Relaxed structures from a DFT study of O on C's site at the C core of the basal 30° Shockley partial in SiC (P63mc)

They can include metastable forms and reference structures, such as a clean host or a free molecule. Learned potentials proposed many of the starting structures, and made any amorphous part.

The defect in the dipole's cell (C447OSi448, charge +2), relaxed in r2SCAN:
896
Lattice="19.1785 -20.1684 -0.681 18.2296 20.1684 0.7312 0 0 12.3107" pbc="T T T"
Si 20.815 -2.203 0.133
C 15.364 -0.336 0.067
Si 11.822 0.258 0.095
C 17.27 -17.959 0.187
Si 20.838 -17.335 0.194
C 20.89 -15.446 0.248
C 20.896 -5.356 0.242
Si 19.104 -4.732 0.227
C 19.05 -2.836 0.155
C 24.431 -2.803 0.188
Si 15.483 -2.225 0.184
Si 26.206 -2.145 0.203
C 15.552 -15.436 0.281
Si 19.115 -14.811 0.257
C 19.142 -12.916 0.289
C 24.503 -12.932 0.314
Si 15.586 -12.288 0.322
Si 20.926 -12.292 0.29
C 15.591 -10.402 0.322
C 20.932 -10.401 0.301
Si 17.369 -9.773 0.3
Si 22.714 -9.766 0.323
C 17.36 -7.879 0.282
C 22.706 -7.864 0.317
Si 15.581 -7.262 0.297
Si 20.918 -7.248 0.283
C 15.557 -5.374 0.268
Si 13.779 -4.755 0.309
Si 24.472 -4.702 0.279
C 13.726 -2.86 0.265
C 13.805 -12.904 0.362
C 10.257 -10.389 0.426
C 26.288 -10.407 0.384
Si 12.037 -9.772 0.374
Si 28.07 -9.772 0.449
C 12.032 -7.886 0.355
Si 10.255 -7.28 0.416
Si 26.284 -7.217 0.391
C 10.251 -5.395 0.426
C 26.28 -5.303 0.359
Si 10.235 -2.351 0.444
O 10.222 -0.531 0.427
C 28.066 -7.859 0.474
Si 8.479 -4.784 0.506
Si 29.895 -4.704 0.538
C 31.672 -5.352 0.592
C 8.488 -2.882 0.562
C 29.938 -2.802 0.595
C 3.226 -2.845 0.666
Si 5.004 -2.223 0.654
Si 31.754 -2.195 0.682
C 5.101 -0.329 0.747
Si 8.614 0.253 0.725
C 31.878 -0.298 0.827
Si 3.337 0.31 0.774
Si 35.421 0.32 0.832
Si 30.146 0.346 0.898
C 3.432 2.198 0.874
Si 7.042 2.784 0.946
C 8.859 2.09 1.004
C 30.202 2.242 1.019
Si 33.743 2.845 0.956
C 7.095 4.676 0.999
Si 5.303 5.334 0.966
Si 7.111 7.857 1.041
Si 28.482 2.975 1.141
Si 10.695 5.293 1.123
Si 32.02 5.376 1.066
C 10.689 7.205 1.123
C 28.49 4.827 1.162
Si 26.709 5.424 1.242
C 26.708 7.299 1.233
Si 12.472 7.849 1.203
Si 28.487 7.906 1.172
C 12.464 9.749 1.214
Si 24.926 10.4 1.228
C 24.929 12.283 1.224
Si 12.472 12.919 1.245
C 24.998 2.252 1.321
C 12.491 4.668 1.251
C 23.182 4.752 1.324
Si 16.076 5.347 1.324
Si 21.402 5.373 1.343
C 16.052 7.242 1.281
C 21.384 7.264 1.309
Si 17.827 7.874 1.303
Si 23.153 7.898 1.285
C 17.817 9.763 1.291
C 23.15 9.777 1.267
Si 14.248 10.386 1.26
Si 19.596 10.397 1.292
C 14.252 12.288 1.28
C 19.603 12.291 1.3
Si 17.827 12.913 1.307
Si 23.157 12.908 1.27
C 17.852 14.803 1.338
C 23.176 14.793 1.302
Si 16.081 15.435 1.336
Si 21.41 15.43 1.338
Si 25.07 0.354 1.449
C 14.331 2.182 1.419
C 19.703 2.213 1.429
Si 12.515 2.776 1.359
Si 17.914 2.835 1.425
Si 23.22 2.866 1.375
C 17.864 4.722 1.356
C 16.132 17.332 1.395
Si 17.923 17.961 1.415
C 23.344 -0.3 1.534
Si 19.803 0.319 1.533
C 18.003 19.857 1.492
C 18.05 -0.325 1.566
Si 14.454 0.293 1.594
C 19.933 -17.962 1.718
Si 18.169 -17.33 1.735
C 16.389 -2.848 1.723
C 21.73 -2.825 1.694
Si 18.148 -2.214 1.681
Si 23.499 -2.186 1.692
C 12.661 -0.365 1.683
C 18.216 -15.442 1.79
Si 16.448 -14.806 1.82
Si 21.792 -14.816 1.797
C 21.819 -12.918 1.827
Si 18.253 -12.291 1.832
C 18.26 -10.403 1.837
Si 20.039 -9.77 1.837
C 14.696 -7.884 1.845
C 20.03 -7.874 1.823
Si 18.248 -7.256 1.815
C 18.224 -5.367 1.778
C 23.581 -5.337 1.819
Si 16.441 -4.743 1.789
Si 21.781 -4.722 1.775
C 27.205 -2.723 1.818
Si 12.841 -2.249 1.812
C 16.471 -12.914 1.851
Si 12.925 -12.275 1.912
Si 23.606 -12.297 1.85
C 12.927 -10.397 1.904
C 23.61 -10.399 1.868
Si 14.704 -9.774 1.865
Si 25.393 -9.764 1.913
C 25.387 -7.851 1.919
Si 12.917 -7.273 1.884
Si 23.597 -7.235 1.86
C 12.899 -5.386 1.867
Si 27.191 -4.661 1.903
Si 9.364 -9.774 1.974
C 9.363 -7.895 1.96
Si 7.588 -7.277 2.023
Si 28.966 -7.229 2.031
C 7.597 -5.396 2.049
C 28.975 -5.32 2.046
Si 11.124 -4.78 1.96
C 11.084 -2.86 1.984
Si 5.832 -4.754 2.111
Si 29.051 -2.166 2.135
Si 32.582 -4.727 2.155
C 5.868 -2.86 2.174
C 32.632 -2.827 2.22
Si 7.642 -2.263 2.151
Si 2.349 -2.211 2.216
Si 34.433 -2.204 2.261
C 7.789 -0.371 2.251
C 2.428 -0.316 2.291
Si 0.67 0.317 2.313
Si 5.999 0.29 2.304
C 29.274 -0.294 2.441
C 34.522 -0.308 2.359
Si 32.768 0.328 2.391
Si 27.637 0.549 2.355
Si 4.339 2.822 2.434
C 6.122 2.174 2.453
C 32.847 2.218 2.489
C 4.394 4.711 2.489
Si 9.786 2.728 2.639
Si 31.099 2.864 2.557
C 9.791 4.64 2.628
C 31.126 4.75 2.611
Si 8 5.307 2.563
C 8.008 7.217 2.585
C 27.621 2.367 2.706
Si 29.373 5.42 2.692
C 29.376 7.295 2.703
Si 9.792 7.846 2.652
C 9.787 9.751 2.678
Si 11.569 10.389 2.743
Si 25.852 2.923 2.827
C 25.827 4.791 2.8
Si 13.395 5.324 2.795
Si 24.052 5.399 2.846
C 13.374 7.224 2.756
C 18.721 7.253 2.849
C 24.043 7.282 2.822
Si 15.154 7.863 2.808
Si 20.493 7.884 2.846
Si 25.817 7.905 2.778
C 15.143 9.755 2.805
C 20.486 9.769 2.83
C 25.816 9.778 2.759
Si 16.925 10.392 2.828
Si 22.261 10.402 2.81
C 11.569 12.297 2.769
C 16.931 12.289 2.841
C 22.268 12.29 2.812
Si 15.153 12.912 2.828
Si 20.494 12.913 2.839
C 11.605 2.126 2.897
C 22.358 2.228 2.934
Si 15.239 2.822 2.946
C 15.19 4.709 2.863
C 20.527 4.734 2.893
Si 18.745 5.36 2.888
C 15.178 14.806 2.859
C 20.517 14.801 2.87
Si 18.749 15.434 2.887
C 18.796 17.328 2.944
C 26.061 -0.248 3.009
C 17.036 2.203 2.972
Si 20.575 2.847 2.953
C 15.405 -0.339 3.121
C 20.704 -0.314 3.095
Si 17.152 0.309 3.083
Si 22.449 0.335 3.052
C 19.051 -2.836 3.234
Si 20.815 -2.202 3.212
C 17.271 -17.959 3.265
Si 20.834 -17.333 3.271
C 20.888 -15.444 3.325
Si 19.114 -14.81 3.335
C 15.567 -5.38 3.344
C 20.896 -5.355 3.32
Si 19.105 -4.732 3.305
C 13.751 -2.875 3.329
C 24.448 -2.79 3.264
Si 15.499 -2.228 3.254
Si 26.235 -2.127 3.284
Si 11.79 0.247 3.294
C 15.554 -15.436 3.359
C 13.806 -12.905 3.439
C 19.141 -12.915 3.366
C 24.5 -12.926 3.391
Si 15.587 -12.29 3.399
Si 20.926 -12.291 3.367
C 15.593 -10.406 3.398
C 20.932 -10.4 3.379
Si 17.371 -9.775 3.377
Si 22.714 -9.767 3.4
C 12.034 -7.896 3.432
C 17.364 -7.882 3.359
C 22.706 -7.865 3.395
Si 15.586 -7.267 3.375
Si 20.918 -7.248 3.361
C 26.282 -5.302 3.434
Si 13.79 -4.767 3.384
Si 24.478 -4.695 3.355
C 10.256 -10.391 3.504
C 26.288 -10.406 3.461
Si 12.037 -9.778 3.451
Si 28.071 -9.772 3.527
Si 10.253 -7.296 3.488
Si 26.285 -7.217 3.467
C 10.247 -5.425 3.497
C 28.067 -7.859 3.551
Si 8.476 -4.797 3.592
Si 29.895 -4.708 3.619
Si 10.228 -2.326 3.617
C 31.672 -5.353 3.671
C 8.474 -2.921 3.658
C 3.217 -2.847 3.741
C 29.937 -2.807 3.683
Si 4.991 -2.225 3.731
Si 31.752 -2.193 3.766
C 5.072 -0.33 3.809
Si 3.321 0.311 3.842
C 31.866 -0.297 3.923
Si 8.589 0.264 3.878
Si 35.425 0.319 3.911
Si 30.122 0.355 3.978
C 3.426 2.2 3.951
Si 7.032 2.804 4.032
Si 33.744 2.846 4.033
Si 5.298 5.343 4.044
C 8.811 2.136 4.096
C 30.211 2.239 4.103
C 7.082 4.693 4.078
Si 32.022 5.376 4.143
Si 7.111 7.858 4.118
C 10.217 -0.513 4.161
Si 28.489 2.934 4.219
C 28.486 4.801 4.246
Si 10.701 5.296 4.199
C 10.691 7.208 4.199
C 12.504 4.684 4.325
Si 26.711 5.417 4.319
C 26.709 7.293 4.311
Si 12.473 7.85 4.28
Si 28.487 7.906 4.25
C 12.465 9.75 4.291
C 23.149 9.776 4.344
Si 14.249 10.387 4.337
Si 24.925 10.399 4.305
C 24.929 12.282 4.3
Si 12.473 12.918 4.323
Si 23.157 12.906 4.347
C 25.001 2.263 4.397
Si 12.543 2.795 4.423
C 17.864 4.723 4.434
C 23.182 4.753 4.401
Si 16.077 5.348 4.402
Si 21.402 5.373 4.42
C 16.051 7.243 4.358
C 21.383 7.263 4.387
Si 17.827 7.874 4.38
Si 23.152 7.897 4.362
C 17.817 9.763 4.369
Si 19.596 10.397 4.37
C 14.253 12.288 4.357
C 19.603 12.291 4.378
Si 17.827 12.912 4.385
C 17.853 14.803 4.416
C 23.173 14.79 4.377
Si 16.081 15.435 4.414
Si 21.407 15.428 4.415
Si 25.116 0.38 4.507
C 14.36 2.188 4.49
C 19.705 2.213 4.507
Si 17.916 2.835 4.502
Si 23.22 2.868 4.451
C 16.132 17.331 4.473
Si 17.923 17.961 4.493
C 18.049 -0.323 4.648
C 23.376 -0.291 4.604
Si 19.801 0.319 4.614
C 18.005 19.857 4.572
C 12.854 -0.375 4.728
Si 14.544 0.295 4.651
C 19.933 -17.962 4.797
Si 18.169 -17.33 4.814
C 16.391 -2.847 4.804
C 21.736 -2.82 4.771
Si 18.149 -2.212 4.76
Si 23.508 -2.181 4.766
C 18.216 -15.441 4.869
Si 16.448 -14.806 4.899
Si 21.789 -14.812 4.875
C 16.471 -12.914 4.93
C 21.817 -12.915 4.905
Si 18.253 -12.292 4.91
Si 23.605 -12.295 4.929
C 18.26 -10.404 4.916
C 23.61 -10.398 4.947
Si 14.709 -9.781 4.943
Si 20.039 -9.771 4.915
C 14.707 -7.898 4.923
C 20.031 -7.874 4.901
Si 18.248 -7.256 4.893
Si 23.597 -7.234 4.937
C 12.931 -5.426 4.941
C 18.226 -5.367 4.856
C 23.583 -5.336 4.894
Si 16.443 -4.743 4.867
Si 21.784 -4.72 4.852
C 27.197 -2.733 4.901
Si 12.88 -2.27 4.875
Si 12.926 -12.276 4.989
C 12.929 -10.4 4.983
Si 25.393 -9.763 4.99
C 9.363 -7.898 5.04
C 25.388 -7.85 4.996
Si 12.933 -7.294 4.959
Si 11.158 -4.849 5.019
Si 27.188 -4.668 4.981
C 11.174 -3.018 5.02
Si 9.364 -9.776 5.053
Si 7.587 -7.282 5.103
Si 28.965 -7.232 5.109
C 7.59 -5.408 5.129
C 28.973 -5.325 5.125
Si 5.827 -4.76 5.188
Si 32.584 -4.728 5.232
C 5.843 -2.872 5.25
Si 7.599 -2.254 5.213
Si 29.024 -2.168 5.208
C 32.636 -2.83 5.298
Si 2.349 -2.211 5.296
Si 34.436 -2.205 5.339
C 7.612 -0.361 5.318
C 2.432 -0.315 5.374
C 34.528 -0.309 5.438
Si 0.671 0.316 5.394
Si 5.925 0.302 5.381
C 29.169 -0.269 5.486
Si 32.778 0.33 5.463
C 6.1 2.186 5.53
Si 4.331 2.832 5.513
C 32.851 2.219 5.569
Si 31.106 2.868 5.633
C 4.388 4.719 5.566
Si 8.003 5.31 5.638
Si 9.803 2.74 5.692
C 9.798 4.65 5.704
C 31.128 4.751 5.689
C 8.009 7.22 5.662
Si 9.793 7.848 5.729
C 27.595 2.359 5.783
Si 29.374 5.42 5.763
C 13.375 7.229 5.835
C 29.376 7.294 5.779
C 9.787 9.752 5.755
C 25.815 9.777 5.837
Si 11.57 10.388 5.821
C 11.569 12.297 5.847
C 10.252 -0.522 5.913
C 11.643 2.151 5.947
Si 25.83 2.932 5.909
C 15.191 4.712 5.943
C 25.824 4.794 5.88
Si 13.397 5.33 5.874
Si 24.048 5.401 5.924
C 18.72 7.253 5.927
C 24.042 7.282 5.9
Si 15.154 7.864 5.886
Si 20.492 7.884 5.924
Si 25.816 7.904 5.855
C 15.144 9.757 5.883
C 20.485 9.769 5.908
Si 16.925 10.392 5.906
Si 22.261 10.401 5.888
C 16.932 12.289 5.919
C 22.268 12.29 5.89
Si 15.153 12.912 5.906
Si 20.494 12.913 5.918
C 15.179 14.805 5.937
C 20.517 14.8 5.949
Si 27.615 0.549 6
C 22.359 2.229 6.011
Si 15.243 2.825 6.023
Si 20.574 2.847 6.031
C 20.527 4.734 5.971
Si 18.744 5.36 5.966
Si 18.749 15.434 5.965
C 18.796 17.329 6.023
C 25.989 -0.279 6.097
Si 22.456 0.336 6.124
C 17.04 2.204 6.053
C 15.417 -0.334 6.221
C 20.708 -0.312 6.171
Si 11.884 0.263 6.175
Si 17.158 0.311 6.177
C 17.271 -17.959 6.345
C 19.052 -2.834 6.314
C 24.438 -2.798 6.344
Si 15.503 -2.223 6.338
Si 20.817 -2.202 6.29
Si 20.834 -17.333 6.35
C 15.553 -15.436 6.438
C 20.887 -15.443 6.404
Si 19.114 -14.81 6.413
C 19.141 -12.915 6.445
Si 20.926 -12.291 6.446
C 17.364 -7.882 6.438
Si 20.918 -7.247 6.439
C 15.568 -5.38 6.423
C 20.897 -5.354 6.397
Si 19.106 -4.731 6.384
Si 24.473 -4.702 6.434
C 13.757 -2.873 6.416
Si 26.218 -2.158 6.368
C 13.806 -12.905 6.518
C 24.502 -12.929 6.469
Si 15.587 -12.29 6.478
C 15.593 -10.407 6.479
C 20.932 -10.4 6.457
C 26.288 -10.406 6.539
Si 12.038 -9.778 6.53
Si 17.371 -9.775 6.456
Si 22.714 -9.765 6.478
C 12.034 -7.898 6.51
C 22.706 -7.863 6.472
Si 15.587 -7.267 6.452
Si 26.284 -7.219 6.546
C 26.28 -5.304 6.513
Si 13.791 -4.766 6.46
Si 10.258 -2.332 6.491
C 10.256 -10.392 6.583
Si 28.071 -9.772 6.605
C 28.067 -7.859 6.63
Si 10.253 -7.296 6.57
C 10.249 -5.429 6.571
C 31.672 -5.352 6.748
Si 8.481 -4.791 6.654
Si 29.894 -4.707 6.693
C 8.491 -2.91 6.698
C 29.935 -2.802 6.75
C 3.216 -2.847 6.823
Si 4.99 -2.224 6.81
Si 31.753 -2.198 6.838
Si 8.671 0.241 6.766
C 5.063 -0.329 6.909
Si 3.318 0.312 6.935
C 31.871 -0.3 6.983
Si 35.423 0.32 6.991
Si 30.147 0.357 7.047
C 3.424 2.202 7.031
C 8.851 2.11 7.15
Si 7.05 2.787 7.096
Si 33.744 2.846 7.113
Si 5.303 5.337 7.12
C 30.207 2.244 7.175
C 7.091 4.683 7.152
Si 32.021 5.376 7.222
Si 7.111 7.859 7.195
Si 28.493 2.968 7.299
C 28.487 4.817 7.319
Si 10.7 5.3 7.275
C 10.69 7.211 7.278
Si 28.487 7.905 7.328
C 12.502 4.69 7.405
Si 26.707 5.422 7.399
C 16.051 7.243 7.438
C 26.708 7.296 7.389
Si 12.473 7.851 7.359
Si 23.152 7.897 7.441
C 12.465 9.75 7.37
C 17.817 9.763 7.447
C 23.149 9.775 7.422
Si 14.249 10.387 7.415
Si 19.596 10.397 7.448
Si 24.925 10.398 7.384
C 14.253 12.289 7.435
C 24.928 12.279 7.38
Si 12.473 12.918 7.401
Si 23.157 12.905 7.427
C 24.993 2.257 7.478
Si 12.539 2.801 7.488
Si 23.213 2.869 7.532
C 17.863 4.723 7.514
C 23.18 4.753 7.48
Si 16.075 5.348 7.481
Si 21.4 5.374 7.499
C 21.383 7.264 7.465
Si 17.827 7.875 7.459
C 19.603 12.291 7.456
Si 17.827 12.912 7.463
C 17.853 14.803 7.495
C 23.173 14.789 7.458
Si 16.081 15.435 7.492
Si 21.408 15.428 7.494
Si 25.069 0.368 7.613
C 14.35 2.19 7.566
C 19.703 2.214 7.586
Si 17.915 2.836 7.582
C 16.132 17.332 7.553
Si 17.923 17.961 7.573
C 18.051 -0.323 7.734
C 23.35 -0.299 7.691
Si 14.486 0.298 7.721
Si 19.802 0.32 7.695
C 18.004 19.857 7.653
Si 18.148 -2.212 7.841
Si 23.501 -2.187 7.849
C 12.735 -0.357 7.777
C 19.934 -17.962 7.876
Si 18.17 -17.33 7.893
C 18.217 -15.441 7.947
C 18.225 -5.366 7.935
Si 16.441 -4.741 7.946
Si 21.781 -4.721 7.931
C 16.39 -2.846 7.887
C 21.731 -2.823 7.851
Si 12.845 -2.245 7.937
Si 16.449 -14.806 7.977
Si 21.792 -14.816 7.952
C 16.472 -12.914 8.009
C 21.819 -12.918 7.983
Si 18.253 -12.291 7.989
Si 23.606 -12.296 8.005
C 18.26 -10.403 7.995
C 23.61 -10.399 8.024
Si 14.705 -9.775 8.021
Si 20.039 -9.77 7.993
C 14.698 -7.886 8
C 20.03 -7.873 7.979
Si 12.921 -7.275 8.035
Si 18.248 -7.255 7.971
Si 23.597 -7.235 8.016
C 12.907 -5.393 8.017
C 23.582 -5.336 7.975
C 27.2 -2.732 7.978
Si 12.925 -12.275 8.068
C 12.927 -10.398 8.062
Si 9.365 -9.773 8.132
Si 25.393 -9.764 8.068
C 9.364 -7.895 8.121
C 25.387 -7.851 8.075
Si 11.131 -4.785 8.08
Si 27.188 -4.67 8.06
C 11.104 -2.893 8.066
Si 7.589 -7.279 8.179
Si 28.966 -7.231 8.187
C 7.597 -5.403 8.202
C 28.974 -5.321 8.202
Si 5.835 -4.754 8.261
Si 32.581 -4.726 8.311
C 5.87 -2.861 8.32
Si 7.649 -2.26 8.268
Si 29.037 -2.178 8.285
C 7.783 -0.368 8.349
C 32.63 -2.826 8.376
Si 2.351 -2.211 8.375
Si 34.432 -2.204 8.418
Si 6.009 0.292 8.434
C 2.429 -0.316 8.459
C 34.517 -0.308 8.516
Si 0.672 0.317 8.475
Si 32.763 0.33 8.548
C 29.227 -0.288 8.564
Si 27.609 0.548 8.645
C 6.125 2.176 8.602
C 32.846 2.218 8.646
Si 4.343 2.822 8.586
C 4.395 4.712 8.643
Si 31.101 2.866 8.717
Si 8.002 5.31 8.713
C 8.008 7.219 8.739
Si 9.791 2.734 8.762
C 9.793 4.646 8.779
C 31.126 4.75 8.767
Si 29.372 5.419 8.849
Si 9.792 7.847 8.807
C 9.787 9.752 8.834
C 27.607 2.358 8.856
C 13.373 7.225 8.916
C 29.376 7.293 8.858
Si 25.816 7.905 8.934
C 25.816 9.778 8.915
Si 11.57 10.389 8.899
C 11.569 12.297 8.925
C 11.627 2.159 9.019
Si 25.834 2.927 8.99
C 15.187 4.709 9.023
C 20.525 4.735 9.05
C 25.825 4.792 8.957
Si 13.393 5.325 8.955
Si 18.743 5.36 9.045
Si 24.049 5.4 9.003
C 18.72 7.253 9.005
C 24.043 7.282 8.978
Si 15.153 7.863 8.965
Si 20.492 7.884 9.002
C 15.143 9.756 8.961
C 20.485 9.769 8.985
Si 16.925 10.392 8.983
Si 22.261 10.402 8.966
C 16.931 12.289 8.997
C 22.268 12.29 8.969
Si 15.152 12.912 8.984
Si 20.495 12.913 8.996
C 15.177 14.806 9.015
C 20.518 14.8 9.028
Si 18.749 15.433 9.044
C 17.03 2.203 9.132
C 22.353 2.229 9.09
Si 15.234 2.822 9.101
Si 20.571 2.848 9.11
C 18.797 17.328 9.102
C 26.046 -0.256 9.174
Si 22.441 0.335 9.21
C 15.373 -0.334 9.293
C 20.698 -0.314 9.25
Si 11.823 0.287 9.267
Si 17.135 0.309 9.25
C 17.271 -17.959 9.421
Si 20.84 -17.336 9.427
C 19.048 -2.836 9.393
C 24.446 -2.791 9.422
Si 15.484 -2.223 9.413
Si 20.813 -2.202 9.37
Si 26.231 -2.141 9.45
C 15.553 -15.435 9.515
C 20.891 -15.446 9.481
Si 19.116 -14.811 9.491
C 19.142 -12.916 9.522
C 24.501 -12.928 9.546
Si 20.927 -12.292 9.523
C 20.932 -10.401 9.535
Si 17.369 -9.773 9.533
C 17.36 -7.879 9.515
Si 15.582 -7.261 9.529
Si 20.918 -7.248 9.517
C 15.558 -5.374 9.5
C 20.895 -5.355 9.476
Si 13.779 -4.756 9.535
Si 19.104 -4.732 9.462
Si 24.476 -4.698 9.512
C 13.728 -2.86 9.487
C 13.806 -12.904 9.596
Si 15.587 -12.288 9.555
C 15.592 -10.403 9.555
C 26.288 -10.407 9.617
Si 12.037 -9.772 9.607
Si 22.714 -9.767 9.556
C 12.033 -7.888 9.588
C 22.705 -7.865 9.55
Si 10.256 -7.278 9.644
Si 26.284 -7.219 9.624
C 10.253 -5.395 9.649
C 26.281 -5.305 9.591
Si 10.23 -2.326 9.639
C 10.237 -0.502 9.616
C 10.257 -10.388 9.661
Si 28.071 -9.773 9.682
C 28.067 -7.859 9.707
Si 8.475 -4.789 9.735
C 31.67 -5.351 9.826
Si 29.892 -4.704 9.775
C 8.479 -2.915 9.789
C 29.929 -2.798 9.836
C 3.228 -2.844 9.898
Si 5.008 -2.225 9.88
Si 31.746 -2.192 9.92
C 5.113 -0.33 9.969
Si 3.343 0.309 10.002
Si 8.64 0.277 9.956
C 31.844 -0.294 10.07
Si 35.423 0.32 10.067
C 3.435 2.198 10.106
Si 30.098 0.363 10.153
C 8.83 2.139 10.237
Si 7.042 2.802 10.175
Si 33.743 2.846 10.19
C 7.086 4.69 10.23
Si 5.3 5.34 10.197
C 30.2 2.244 10.256
Si 32.021 5.376 10.3
Si 7.111 7.858 10.273
Si 28.476 2.935 10.39
C 28.483 4.801 10.397
Si 10.696 5.294 10.352
C 10.688 7.206 10.356
Si 12.471 7.849 10.438
Si 28.487 7.908 10.406
C 12.464 9.749 10.448
C 12.493 4.675 10.49
Si 26.709 5.419 10.478
C 16.051 7.241 10.516
C 21.383 7.264 10.543
C 26.709 7.296 10.466
Si 17.827 7.874 10.537
Si 23.152 7.898 10.518
C 17.817 9.763 10.525
C 23.15 9.777 10.5
Si 14.248 10.387 10.493
Si 19.595 10.397 10.526
Si 24.926 10.401 10.462
C 14.252 12.289 10.513
C 19.603 12.291 10.534
C 24.931 12.284 10.458
Si 12.472 12.919 10.479
Si 17.827 12.912 10.541
Si 23.158 12.908 10.503
C 23.177 14.793 10.534
C 14.336 2.185 10.649
C 24.993 2.26 10.552
Si 12.523 2.783 10.57
Si 23.216 2.868 10.608
C 17.862 4.722 10.591
C 23.18 4.754 10.557
Si 16.074 5.346 10.559
Si 21.401 5.374 10.576
C 17.853 14.803 10.572
Si 16.081 15.435 10.569
Si 21.411 15.43 10.57
C 16.133 17.332 10.629
Si 17.924 17.961 10.65
Si 25.095 0.372 10.679
C 19.699 2.213 10.664
Si 17.91 2.834 10.66
C 18.004 19.857 10.73
C 18.034 -0.324 10.808
C 23.357 -0.292 10.751
Si 14.472 0.297 10.816
Si 19.792 0.318 10.771
C 21.732 -2.823 10.926
Si 18.14 -2.213 10.917
Si 23.501 -2.18 10.922
C 12.707 -0.363 10.894
C 19.937 -17.963 10.952
Si 18.17 -17.331 10.969
C 18.217 -15.442 11.024
Si 21.792 -14.816 11.03
Si 18.245 -7.255 11.048
C 18.22 -5.365 11.012
C 23.582 -5.338 11.05
Si 16.435 -4.74 11.023
Si 21.782 -4.721 11.007
C 16.377 -2.844 10.962
Si 12.849 -2.25 11.028
Si 16.449 -14.806 11.054
C 16.471 -12.913 11.086
C 21.819 -12.918 11.061
Si 12.925 -12.273 11.144
Si 18.253 -12.291 11.066
Si 23.607 -12.297 11.084
C 12.927 -10.395 11.138
C 18.259 -10.403 11.071
C 23.61 -10.4 11.102
Si 14.704 -9.773 11.098
Si 20.039 -9.77 11.07
Si 25.393 -9.764 11.146
C 14.697 -7.884 11.078
C 20.029 -7.873 11.057
Si 12.92 -7.272 11.114
Si 23.597 -7.235 11.092
C 12.905 -5.387 11.098
Si 27.187 -4.667 11.138
C 27.195 -2.736 11.057
Si 9.366 -9.768 11.208
C 9.367 -7.884 11.196
C 25.388 -7.851 11.153
Si 11.131 -4.789 11.179
C 11.104 -2.891 11.195
Si 7.589 -7.275 11.259
Si 28.965 -7.23 11.264
C 7.597 -5.396 11.286
C 28.973 -5.323 11.28
Si 5.833 -4.754 11.342
Si 32.583 -4.727 11.387
C 5.867 -2.862 11.404
Si 7.633 -2.256 11.351
Si 29.02 -2.154 11.371
C 32.633 -2.828 11.45
Si 2.357 -2.211 11.451
Si 34.433 -2.204 11.493
C 7.748 -0.36 11.482
C 2.444 -0.316 11.529
Si 0.678 0.316 11.548
Si 5.99 0.295 11.532
C 34.522 -0.308 11.588
Si 32.77 0.331 11.617
C 29.154 -0.262 11.654
C 6.121 2.178 11.682
C 32.847 2.22 11.722
Si 4.341 2.824 11.666
C 4.395 4.713 11.721
Si 9.779 2.74 11.84
Si 31.099 2.867 11.792
C 31.126 4.752 11.843
Si 8 5.308 11.792
C 8.008 7.217 11.818
C 27.588 2.371 11.933
C 9.792 4.643 11.861
Si 29.373 5.422 11.918
C 29.377 7.296 11.932
Si 9.792 7.846 11.886
C 9.787 9.751 11.911
C 25.82 4.798 12.035
Si 13.39 5.32 12.033
C 13.372 7.222 11.993
Si 15.152 7.862 12.042
Si 25.817 7.907 12.011
C 15.142 9.755 12.038
C 25.817 9.782 11.992
Si 11.569 10.389 11.977
Si 22.261 10.402 12.043
C 11.569 12.297 12.003
C 22.269 12.292 12.046
C 11.59 2.109 12.115
Si 25.833 2.932 12.061
C 15.185 4.706 12.1
C 20.527 4.734 12.127
Si 18.744 5.36 12.121
Si 24.048 5.403 12.08
C 18.721 7.253 12.082
C 24.042 7.285 12.055
Si 20.493 7.884 12.079
C 20.486 9.77 12.063
Si 16.924 10.391 12.061
C 16.931 12.288 12.075
Si 15.152 12.912 12.062
Si 20.495 12.914 12.073
C 15.178 14.805 12.092
C 20.519 14.802 12.104
Si 18.75 15.434 12.12
C 25.948 -0.287 12.216
C 17.026 2.202 12.211
C 22.357 2.228 12.167
Si 15.228 2.819 12.183
Si 20.574 2.847 12.187
C 18.801 17.33 12.178
C 20.704 -0.314 12.323
Si 17.13 0.308 12.331
Si 22.451 0.334 12.277
Si 27.587 0.554 12.291
